Relaxed structures: amorphous AlTmO3 on GaN

The learned potential PET-MAD made the insulator by melting and quenching. DFT then relaxed each cell, the stacks only partly.

A cell of the glass alone (22 Al, 66 O and 22 Tm atoms), relaxed in r2SCAN:
110
Lattice="10.9782 -0.3163 0.1361 -0.3163 11.8137 0.214 0.1361 0.214 11.2908" pbc="T T T"
O 6.79 0.441 0.305
Tm 4.025 3.706 0.346
O 0.524 11.015 0.293
O 4.528 1.61 0.625
Tm 7.207 5.116 0.574
O 3.823 10.638 0.743
O 0.303 8.161 0.814
O 10.57 2.769 0.966
Tm 7.99 10.663 1.092
Al 0.212 9.755 1.493
O 9.337 0.524 1.639
O 7.883 3.134 1.738
Tm 5.255 -0.045 1.946
O 5.529 4.462 1.873
O 2.822 3.404 2.112
O 2.515 6.441 2.106
Tm 9.617 6.918 2.089
Al 9.594 3.335 2.259
O 7.593 6.346 2.344
O 6.305 10.101 2.33
O 3.017 0.441 2.414
O 9.391 9.37 2.354
Al 6.384 3.19 2.738
O 10.002 4.907 2.769
Al 3.461 2.035 2.986
Al 2.598 4.875 2.991
O 1.084 9.927 2.973
Al 9.915 0.723 3.244
O 5.258 1.895 3.21
O 4.98 7.899 3.309
Al 3.41 7.189 3.485
O 0.581 0.796 3.651
O 9.754 2.418 3.745
Al 1.559 11.432 3.712
Tm 6.124 5.988 3.77
Al 5.831 9.347 3.891
O 3.957 5.46 3.973
O 10.824 6.969 3.962
O 1.331 4.569 4.132
Al 8.827 9.741 4.053
O 6.675 3.906 4.319
Al 10.873 5.269 4.256
O 8.512 11.486 4.387
O 3.001 2.184 4.644
O 7.37 8.954 4.691
O 4.778 10.502 4.702
Tm 0.863 2.554 5.012
O 2.656 7.498 5.001
Tm 0.878 8.747 4.967
O 9.947 9.422 5.317
O 2.041 10.761 5.255
Tm 8.384 3.251 5.457
O 7.087 1.485 5.626
Tm 5.032 2.217 5.603
O 10.196 4.615 5.746
Al 8.421 0.365 5.81
O 5.756 6.237 5.924
Al 3.61 10.784 6.012
O 9.743 1.521 6.197
Tm 3.716 5.744 6.18
O 8.513 6.58 6.472
O 4.286 0.51 6.749
O 0.143 7.683 6.764
Tm 8.528 8.906 6.797
O 4.111 3.665 6.968
O 1.228 2.63 7.083
Al 10.039 5.894 7.078
Al 6.944 6.411 7.196
O 7.868 10.953 7.248
O 8.204 3.564 7.494
O 3.372 9.952 7.619
O 3.669 7.009 7.847
Tm 10.24 2.802 7.961
O 6.971 7.956 8.133
Tm 2.928 2.416 8.31
O 10.653 4.801 8.35
Al -0.014 8.346 8.386
O 6.594 5.326 8.537
Al 3.072 8.492 8.555
Al 3.842 11.538 8.624
O 10.042 9.523 8.669
O 2.418 0.167 9.008
Al 7.327 3.737 9.036
O 9.685 6.899 8.951
O 1.462 8.277 9.248
Tm 7.209 11.453 9.226
O 4.579 1.293 9.395
O 7.373 1.853 9.371
O 5.21 10.704 9.414
Tm 4.952 6.421 9.492
Tm -0.06 11.562 9.618
O 10.877 2.064 9.844
Al 10.013 5.42 9.993
Tm 8.052 7.887 9.996
O 9.302 -0.047 10.242
O 8.704 4.124 10.207
O 3.813 8.259 10.178
Al 5.898 1.789 10.53
O 2.422 2.882 10.499
O 6.023 3.669 10.467
O 0.62 5.366 10.665
O 3.472 5.595 10.653
O 7.37 9.745 10.706
Al 0.803 3.569 10.771
O 6.341 7.088 10.971
Tm 9.009 1.949 11.146
Tm 2.97 0.587 11.184
Tm 1.959 7.076 11.165
Tm 5.239 9.449 11.152
O 9.159 6.43 11.341

A cell of the glass alone (22 Al, 66 O and 22 Tm atoms), relaxed in r2SCAN:
110
Lattice="11.2175 0.0468 0.1165 0.0468 11.3082 0.0443 0.1165 0.0443 11.4619" pbc="T T T"
O 4.503 3.167 0.061
O 6.926 4.489 0.11
O 2.345 6.787 0.227
Tm 3.764 5.077 0.342
O 5.261 6.65 0.309
Tm 4.069 8.404 0.262
Tm 3.204 1.596 0.633
O 1.889 3.573 0.802
O 5.763 9.505 1.298
O 7.717 7.113 1.417
Tm 8.817 0.459 1.587
O 7.089 2.088 1.623
O 0.56 8.029 1.617
O 10.942 11.137 1.63
Al 6.991 3.847 1.709
Tm 10.082 6.696 1.695
O 10.663 3.226 1.919
Al 1.995 6.861 2.019
Al 7.215 8.808 2.008
O 2.534 0.142 2.073
Al 0.983 3.962 2.248
O 3.081 8.311 2.363
O 3.27 5.6 2.482
O 0.637 5.65 2.456
O 8.381 4.545 2.611
Tm 1.209 9.84 2.602
O 8.463 9.914 2.589
O 4.025 2.074 2.967
O 5.845 4.431 2.951
Al 9.461 3.319 3.192
O 6.593 8.269 3.523
Al 3.388 0.292 3.603
Tm 6.056 1.624 3.625
Tm 7.323 6.286 3.64
O 8.768 1.698 3.663
O 1.416 3.082 3.724
Al 4.437 5.204 3.686
O 9.434 7.06 3.701
O 5.128 11.085 3.733
Tm 4.58 8.996 3.888
Al 3.059 2.726 4.244
O 11.114 10.015 4.413
O 2.654 10.13 4.377
Tm 9.21 9.089 4.608
O 10.147 3.902 4.744
O 5.194 6.403 4.692
O 3.522 4.256 4.891
O 2.817 1.241 5.147
Al 0.317 2.879 5.087
Al 9.212 1.124 5.298
Tm 10.529 6.132 5.349
O 1.34 6.317 5.374
O 10.95 1.343 5.588
O 5.566 2.142 5.62
O 7.663 7.169 5.638
Tm 1.167 10.825 5.75
O 8.644 10.847 5.774
Al 2.296 5.045 5.93
Al 5.925 7.357 5.972
O 5.151 8.893 5.96
O 1.153 3.669 6.424
O 10.277 8.046 6.364
O 8.319 1.988 6.541
Tm 4.082 1.227 7.106
Al 6.584 2.364 7.078
O 6.981 4.168 7.189
O 3.21 5.318 7.339
O 9.71 5.618 7.291
Al 8.052 11.051 7.442
O 0.955 9.677 7.543
O 6.367 0.399 7.56
Al 0.227 8.065 7.633
Tm 8.973 3.747 7.656
O 5.989 7.009 7.698
Tm 8.313 7.248 7.683
O 2.048 1.463 7.893
O 3.766 10.667 7.956
Al 1.133 2.922 8.082
Tm 5.178 5.021 8.113
O 7.815 9.385 8.1
Tm 5.531 9.514 8.054
O 5.241 2.692 8.394
O 9.221 0.154 8.623
O 1.363 7.117 8.743
O 10.696 2.688 8.793
Al 2.381 5.676 8.884
O 10.112 7.872 8.954
Tm 2.01 10.849 9.13
O 1.499 4.171 9.27
O 8.074 2.644 9.352
Al 9.456 1.613 9.513
O 3.911 5.57 9.723
O 7.958 6.608 9.948
Tm 9.195 9.692 9.967
O 5.564 9.348 10.172
Al 9.676 6.729 10.276
O 11.25 10.32 10.365
Tm 6.201 2.419 10.508
O 2.584 9.502 10.715
O 1.599 1.191 10.779
Tm 0.976 8.173 10.819
Tm 0.23 3.443 10.973
O 10.499 5.46 11.143
O 5.144 0.669 11.171
O 10.073 1.518 11.161
Al 0.206 0.299 11.337
Al 6.165 10.537 11.306
O 7.921 10.847 11.336
O 9.931 8.063 11.415
Al 7.027 6.301 11.459

A cell of the glass alone (22 Al, 66 O and 22 Tm atoms), relaxed in r2SCAN:
110
Lattice="11.3489 -0.1706 -0.2492 -0.1706 11.611 0.3824 -0.2492 0.3824 11.2679" pbc="T T T"
O 8.786 1.142 0.053
Al 7.448 2.23 0.343
O 8.465 3.75 0.341
Tm 1.338 5.731 0.34
Tm 8.138 10.632 0.262
Al 4.862 0.158 0.439
Al 10.236 3.864 0.622
O 8.698 6.541 0.637
O 11.178 2.368 0.733
Tm 1.879 1.818 0.829
Al 0.111 10.282 0.807
O 2.431 4.052 1.058
O 3.082 7.952 1.133
Al 10.068 1.147 1.246
O 4.172 1.651 1.187
O 9.028 8.866 1.26
Tm 4.962 6.886 1.558
O 10.389 11.117 1.69
O 6.4 8.459 1.872
Al 7.983 7.479 1.98
O 7.07 2.219 2.089
O 0.985 6.627 2.235
O 10.173 4.428 2.275
Al 1.786 8.181 2.33
O 1.069 9.768 2.286
O 4.7 10.883 2.367
O 7.489 10.986 2.498
Tm 8.082 4.209 2.574
O 6.988 6.055 2.683
Al 6.083 9.935 2.794
O 9.479 1.48 2.902
O 2.037 0.843 2.968
Al 7.737 0.837 3.233
Tm 9.36 9.965 3.194
Tm 4.438 0.994 3.349
O 4.463 6.482 3.549
O 8.535 7.993 3.644
Tm 0.572 5.193 3.714
O 2.361 8.351 4.01
Al 10.078 2.42 4.319
O 0.437 3.039 4.272
Tm 1.636 10.389 4.32
O 6.348 0.966 4.355
Al 1.693 1.812 4.447
O 6.04 9.412 4.441
O 8.662 3.483 4.524
Tm 6.345 7.266 4.539
O 10.934 9.497 4.597
O 3.375 2.194 4.792
Al 3.261 6.999 4.768
O 8.478 11.225 4.894
O 10.657 5.658 5.031
O 2.105 5.725 5.203
Tm 9.81 7.526 5.334
O 3.737 10.904 5.436
O 1.224 0.492 5.6
O 4.462 7.858 5.76
Al 4.894 9.563 5.811
O 10.29 1.506 5.85
O 7.87 6.676 5.974
Tm 10.162 10.765 6.171
Tm 7.216 0.267 6.263
Tm 8.27 4.618 6.411
Tm 3.73 1.221 6.653
Tm 0.69 5.026 6.839
O 7.912 2.249 7.129
O 1.417 2.859 7.121
O 9.771 8.759 7.058
O 10.098 4.05 7.224
O 6.001 9.887 7.201
Al 0.768 1.184 7.337
Al 9.674 2.355 7.3
O 5.585 0.766 7.663
O 0.906 7.156 7.654
O 4.155 3.053 7.818
O 8.662 11.095 7.854
O 2.327 0.806 8.207
Tm 7.812 8.784 8.232
O 4.035 6.713 8.339
O -0.034 11.026 8.26
O 10.706 1.495 8.403
O 7.417 4.576 8.365
Tm 6.163 2.83 8.459
Al 2.526 3.244 8.497
Al 2.365 6.587 8.54
O 1.95 4.903 8.649
Tm 0.035 8.693 8.961
Al 9.963 11.46 8.999
O 6.775 7.18 9.25
O 9.402 7.772 9.517
Tm 5.288 10.666 9.51
Al 5.088 7.07 9.628
O 1.839 9.808 9.694
O 7.174 9.945 9.877
Tm 8.266 5.812 9.953
O 1.912 7.309 10.087
Al 2.01 11.509 10.077
O 2.596 2.757 10.185
O 4.514 8.671 10.261
O 5.908 3.086 10.544
O 9.839 10.695 10.51
O 10.537 5.342 10.684
Al 2.808 8.738 10.669
O 3.576 11.355 10.813
O 6.139 0.376 10.862
O 4.793 5.996 11.094
Tm 4.022 3.928 11.237
Al 9.539 8.206 11.245
O 0.929 11.95 11.382
O -0.113 8.858 11.469

A cell of the glass alone (22 Al, 66 O and 22 Tm atoms), relaxed in r2SCAN:
110
Lattice="11.266 -0.0739 0.0099 -0.0739 11.2392 -0.1902 0.0099 -0.1902 11.1386" pbc="T T T"
O 3.392 11.21 0.03
Al 3.901 1.679 0.061
O 0.131 9.438 0.185
O 5.666 1.766 0.372
O 2.759 8.687 0.498
O 5.621 9.698 0.536
O 8.009 8.502 0.66
O 7.558 5.657 0.753
Al 6.738 7.174 0.855
Tm 6.41 3.811 1.021
Tm 1.419 4.777 0.974
O 4.583 5.147 1.19
Tm 1.55 10.718 1.231
O 0.72 1.396 1.359
O 3.314 2.397 1.547
O 10.774 4.023 1.555
Tm 9.977 9.101 1.752
Tm 9.192 5.331 2.08
Tm 10.11 2.003 2.226
O 2.073 6.306 2.281
O 5.973 7.752 2.331
O 8.277 3.209 2.409
Tm 3.701 7.692 2.381
Al 6.038 9.593 2.419
O 9.378 11.059 2.404
O 6.679 0.091 2.531
O 10.133 7.173 2.598
Al 1.74 2.065 2.677
Tm 4.808 1.048 2.818
O 0.617 9.583 2.934
O 5.697 3.232 3.111
O 1.893 3.766 3.117
O 2.566 0.565 3.238
Tm 3.895 4.541 3.162
O 4.453 9.886 3.161
Al 7.953 11.042 3.435
O 7.618 5.447 3.58
Al 7.293 3.718 3.788
Tm 0.663 7.218 3.753
O 0.204 2.015 3.942
O 7.186 9.452 3.889
O 4.411 6.441 4.082
O 2.547 8.241 4.122
Tm 6.486 7.051 4.458
Tm 1.895 10.314 4.53
O 8.405 0.97 4.832
O 5.09 1.052 4.936
O 0.21 5.444 5.021
O 3.617 3.654 5.164
O 7.808 3.418 5.402
Tm 1.298 3.654 5.379
Al 3.588 7.674 5.48
Tm 5.385 10.224 5.499
Tm 10.329 1.141 5.637
Al 4 2.072 5.824
O 0.037 7.923 5.807
O 5.276 8.151 5.879
O 6.279 5.501 6.028
O 2.422 1.401 6.15
O 0.398 10.948 6.178
Al 10.71 6.262 6.319
O 2.993 9.273 6.306
O 10.828 2.977 6.542
Al 7.794 4.798 6.513
O 8.95 6.154 6.541
O 2.937 6.389 6.458
O 7.052 10.773 6.515
Tm 7.276 1.737 6.664
Tm 4.474 4.857 6.851
O 5.06 2.645 7.146
Al 1.538 0.698 7.511
Tm 0.414 9.116 7.528
O 4.473 -0.011 7.594
O 9.211 1.058 7.645
O 2.351 4.046 7.599
O 8.018 3.721 7.931
Al 3.422 9.861 7.926
O 11.136 6.151 8.081
O 9.684 9.048 8.183
Tm 8.154 10.518 8.217
O 1.904 10.603 8.348
Al 4.841 1.472 8.448
Tm 2.2 6.099 8.411
Tm 10.151 2.772 8.501
Tm 8.728 7.143 8.514
O 0.904 1.859 8.623
O 6.933 6.126 8.706
O 6.521 1.184 8.839
O 4.329 6.118 8.771
O 1.623 8.081 9.036
Al 2.02 3.21 9.133
Al 5.633 7.379 9.108
O 4.368 8.934 9.137
O 7.046 8.673 9.195
Al 7.528 4.477 9.534
O 3.544 2.027 9.552
Al 10.896 5.449 9.741
O 0.405 3.98 9.77
O 9.19 5.363 9.751
O 5.838 4.141 10.089
O 2.814 4.58 10.257
Al 7.122 1.369 10.46
Al 4.521 5.253 10.499
O 7.943 -0.201 10.6
O 8.045 2.864 10.561
Al 1.244 8.03 10.73
O 5.396 6.954 10.843
Al 4.085 9.419 10.822
Al 7.168 9.487 10.798
O 0.569 6.406 10.915

A cell of the glass alone (22 Al, 66 O and 22 Tm atoms), relaxed in r2SCAN:
110
Lattice="11.1539 0.0572 0.0288 0.0572 11.2682 0.1681 0.0288 0.1681 10.8437" pbc="T T T"
O 6.251 2.607 0.204
Tm 1.813 6.317 0.241
Al 4.58 5.522 0.293
O 8.925 3.278 0.717
O 4.407 9.416 0.669
O 0.344 2.797 0.845
O 5.752 7.019 0.84
O 2.49 0.332 0.947
O 1.866 8.285 1.074
O 8.424 6 1.226
Tm 0.185 0.661 1.486
O 5.862 4.689 1.494
Tm 6.276 10.168 1.539
Tm 10.333 4.78 1.577
Tm 9.612 8.053 1.605
Al 5.652 2.835 1.838
O 3.451 6.027 1.986
Al 6.799 6.168 1.974
O 10.684 9.908 1.979
O 5.53 0.867 2.218
Al 8.694 2.622 2.342
O 3.877 2.971 2.333
O 11.152 6.639 2.267
O 7.859 8.929 2.273
Tm 3.549 8.178 2.381
O 9.425 1.083 2.748
Tm 3.281 0.791 2.95
O 7.074 2.884 3.014
Al 3.295 4.557 2.996
O 1.458 4.554 3.236
O 1.25 1.349 3.328
O 9.604 3.778 3.338
O 5.471 8.99 3.346
Al 0.961 6.245 3.658
O 6.931 6.51 3.666
Al 7.17 8.354 3.916
O 3.064 9.922 3.869
Tm 9.682 10.327 3.875
O 2.098 7.49 4.075
Tm 6.559 1.076 4.195
Tm 0.256 2.965 4.162
O 9.137 8.193 4.299
O 7.568 10.443 4.393
O 3.924 4.764 4.584
O 4.544 0.649 4.748
Al 1.914 9.041 4.859
Tm 7.329 4.451 4.957
O 0.361 9.719 5.018
O 11.085 5.992 5.111
Tm 4.712 9.802 5.36
Al 9.748 7.128 5.54
O 6.39 2.586 5.662
O 6.63 8.614 5.741
O 0.955 3.44 6.099
O 8.858 3.556 6.14
O 8.436 6.183 6.132
Al 3.661 5.269 6.206
Al 7.798 9.988 6.23
O 9.434 10.649 6.184
O 2.657 9.222 6.524
O 6.802 0.15 6.581
Tm 4.488 1.758 6.628
Al 0.626 5.114 6.552
Al 10.811 9.687 6.654
O 4.621 6.613 6.824
O 2.126 5.919 6.895
O 10.456 7.99 6.931
O 2.213 1.094 6.957
O 6.728 4.852 7.103
O 4.044 3.843 7.202
Tm 8.032 1.996 7.298
Al 1.049 2.292 7.439
Tm 6.681 7.111 7.417
O 4.366 10.902 7.4
Al 8.652 4.882 7.482
Al 2.565 10.714 7.697
O 10.495 1.833 7.85
O 10.505 5.102 7.779
O 7.868 9.081 7.9
O 0.436 10.358 8.031
Al 5.493 4.162 8.111
Tm 3.16 7.57 8.122
O 5.966 2.362 8.309
Tm 6.095 10.426 8.546
O 5.225 8.474 8.638
Al 10.416 0.323 8.722
O 8.474 3.562 8.813
O 8.275 6.192 8.857
Tm 10.366 6.962 8.93
O 1.326 3.089 8.954
O 8.76 11.226 9.126
O 1.241 7.653 9.312
O 2.763 10.258 9.419
Al 8.471 9.508 9.536
O 5.552 5.082 9.598
O 3.727 1.615 9.739
Tm 10.506 3.455 9.684
Al 5.449 1.851 9.905
O 0.032 0.378 10.238
O 3.798 7.113 10.205
O 9.87 8.718 10.265
Al 5.231 8.296 10.431
O 6.97 9.281 10.427
Tm 0.947 9.55 10.433
O 5.621 11.417 10.4
Tm 7.519 4.699 10.461
O 11.012 5.518 10.46
Al 3.713 11.156 10.666
Tm 2.358 2.828 10.78
O 3.122 4.706 10.853

A cell of the glass alone (22 Al, 66 O and 22 Tm atoms), relaxed in r2SCAN:
110
Lattice="11.129 0.0094 -0.2658 0.0094 11.3272 0.0828 -0.2658 0.0828 11.1015" pbc="T T T"
Tm 10.813 5.015 -0.108
O 8.843 6.13 -0.042
Tm 5.2 8.152 -0.037
O 4.694 3.98 0.114
Tm 0.741 9.917 0.095
O 4.952 0.927 0.357
Al 2.359 6.639 0.45
O 0.589 0.757 0.462
O 9.405 1.629 0.709
Al 8.372 9.725 0.696
O 7.258 11.029 0.917
O 2.677 10.252 1.022
O 2.693 2.579 1.112
O 6.904 2.943 1.122
O 10.003 10.282 1.153
O 6.176 6.006 1.561
Al 5.646 11.1 1.626
Al 10.725 0.792 1.739
Al 8.525 2.809 1.722
O 3.616 7.272 1.719
O 5.054 9.476 1.704
O 9.449 4.329 1.826
O 1.053 5.793 1.818
O 8.08 8.51 1.889
Tm 4.916 2.792 2.02
Tm 8.272 6.348 2.01
Al 3.399 9.095 2.302
Al 4.682 6.025 2.495
Tm 1.746 3.798 2.693
O 3.732 4.592 2.654
O 1.699 8.768 2.833
O 5.448 0.772 2.942
O 0.141 2.258 3.02
O 8.496 2.241 3.381
O 9.804 7.153 3.351
Tm 9.385 9.453 3.388
O -0.049 11.076 3.546
Tm 0.826 6.903 3.638
O 5.93 3.416 4.003
Al 1.213 9.903 4.038
Tm 9.863 3.723 4.111
O 8.1 5.386 4.188
O 5.27 6.334 4.197
O 4.051 9.051 4.244
O 0.62 4.796 4.361
Tm 6.749 1.45 4.469
O 2.511 2.778 4.591
O 2.414 11.007 4.642
Al 6.391 4.951 4.673
O 8.342 10.956 4.799
Tm 0.912 1.275 4.875
O 2.582 6.704 4.867
Al 8.924 6.821 4.854
O 0.094 8.851 4.895
O 8.081 8.326 4.958
Al 4.133 7.473 5.053
Al 4.041 10.509 5.383
O 4.663 0.871 5.691
O 10.528 2.318 5.743
Tm 2.317 4.806 5.778
Al 7.523 9.725 5.802
Al 3.477 2.109 5.932
O 5.856 9.995 6.138
O 9.957 6.744 6.233
O 6.632 5.032 6.38
O 7.516 1.732 6.475
Tm 9.331 0.702 6.558
Tm 10.668 8.89 6.688
O 3.891 3.556 6.802
O 4.36 7.412 6.814
O 0.253 10.952 6.766
O 2.049 1.536 6.901
O 3.246 10.299 7.079
O 8.663 9.904 7.199
O 9.333 4.118 7.437
O 1.122 4.804 7.381
Al 1.793 11.237 7.65
Tm 7.265 3.402 7.711
Al 9.521 5.826 7.667
Tm 5.911 6.372 7.814
Tm 0.266 3.169 8.018
O 1.15 8.055 8.034
Tm 5.439 11.094 7.992
O 8.059 6.736 8.181
Tm 3.216 8.472 8.337
Al 4.235 3.217 8.51
O 5.308 1.822 8.646
O 5.415 4.548 8.752
O 9.739 0.624 8.92
Al 8.775 10.274 8.98
O 10.474 6.22 9.094
O 10.362 9.227 9.079
O 7.257 11.243 9.093
O 2.751 2.809 9.423
O 4.798 9.53 9.358
O 1.751 10.966 9.387
Al 0.207 7.702 9.457
O 7.611 3.257 9.784
Al 7.958 7.306 9.847
O 10.785 3.227 9.884
O 6.231 6.917 9.955
O 3.237 7.364 10.213
O 8.098 9.036 10.205
Al 10.154 1.671 10.31
Tm 6.64 1.447 10.446
Tm 6.321 4.759 10.775
O 1.702 5.158 10.788
Tm 2.614 0.861 10.933
Al 2.755 3.814 10.868
O 0.778 7.848 11.088
